Relaxed structures: Mo(110) on Sr-ended SrHfO3(101) (orthorhombic perovskite structure)

The metal film is strained to fit the substrate, and the learned potential PET-MAD placed it. DFT then relaxed the substrate's upper half and the film's two nearest planes, with the rest of the film rigid.

The substrate's slab alone (12 Hf, 36 O and 12 Sr atoms), relaxed in r2SCAN+rVV10:
60
Lattice="0 8.1393 0 -8.1563 0 0 0 0 30.6388" pbc="T T F"
O -6.122 2.038 5.5
O -1.865 6.107 5.634
O -4.033 4.129 5.71
O -4.033 8.087 5.711
Hf -6.05 0.064 5.914
Hf -6.05 4.012 5.914
Hf -2.015 4.103 5.939
Hf -2.015 8.111 5.939
O -8.111 0.047 6.132
O -2.011 2.037 6.119
O -8.111 4.029 6.132
O -6.13 6.108 6.062
Sr -4.105 6.106 7.646
Sr -8.143 6.106 7.68
O -5.844 0.319 7.849
Sr -8.049 2.038 7.773
O -5.843 3.756 7.849
Sr -3.907 2.037 7.861
O -2.255 4.36 7.866
O -2.254 7.851 7.866
O -1.764 2.035 9.518
O -5.722 6.105 9.631
O -8.105 4.385 9.659
O -8.106 7.824 9.66
Hf -6.075 0.005 9.916
Hf -1.977 0.008 9.923
Hf -6.074 4.066 9.915
Hf -1.978 4.063 9.923
O -6.416 2.035 10.115
O -4.029 0.301 10.154
O -4.029 3.768 10.154
O -2.215 6.104 10.237
Sr -4.144 6.105 11.825
Sr -0.018 6.105 11.783
O -1.747 0.316 11.933
O -1.747 3.755 11.933
O -6.29 4.372 11.94
O -6.291 7.838 11.94
Sr -3.909 2.035 11.977
Sr -8.016 2.035 12.051
O -5.757 2.035 13.694
O -1.584 6.105 13.735
O -4.02 4.447 13.787
O -4.02 7.763 13.787
Hf -1.986 0.013 14.013
Hf -6.056 4.091 14.027
Hf -1.986 4.058 14.013
Hf -6.056 8.119 14.027
O -8.094 0.373 14.178
O -2.408 2.035 14.175
O -8.094 3.698 14.178
O -6.368 6.105 14.372
Sr -4.003 6.105 15.809
Sr -0.236 6.105 15.838
Sr -4.096 2.036 15.936
O -5.875 0.348 16.026
Sr -7.787 2.035 15.951
O -5.875 3.724 16.026
O -2.112 4.402 16.007
O -2.112 7.808 16.007

The strained film alone (36 Mo atoms), relaxed in r2SCAN+rVV10:
36
Lattice="0 8.1393 0 -8.1563 0 0 0 0 30.6388" pbc="T T F"
Mo -6.871 1.869 18.485
Mo -4.152 1.869 18.485
Mo -1.433 1.869 18.485
Mo -7.777 4.582 18.485
Mo -5.058 4.582 18.485
Mo -2.34 4.582 18.485
Mo -5.965 7.295 18.485
Mo -3.246 7.295 18.485
Mo -0.527 7.295 18.485
Mo -7.778 0.512 20.546
Mo -5.059 0.512 20.546
Mo -2.34 0.512 20.546
Mo -5.965 3.225 20.546
Mo -3.247 3.225 20.546
Mo -0.528 3.225 20.546
Mo -6.872 5.938 20.546
Mo -4.153 5.938 20.546
Mo -1.434 5.938 20.546
Mo -6.87 1.869 22.734
Mo -4.152 1.869 22.734
Mo -1.433 1.869 22.734
Mo -7.777 4.582 22.734
Mo -5.058 4.582 22.734
Mo -2.339 4.582 22.734
Mo -5.964 7.295 22.734
Mo -3.245 7.295 22.734
Mo -0.526 7.295 22.734
Mo -7.777 0.513 24.957
Mo -5.058 0.513 24.957
Mo -2.339 0.513 24.957
Mo -5.964 3.226 24.957
Mo -3.245 3.226 24.957
Mo -0.526 3.226 24.957
Mo -6.87 5.939 24.957
Mo -4.152 5.939 24.957
Mo -1.433 5.939 24.957
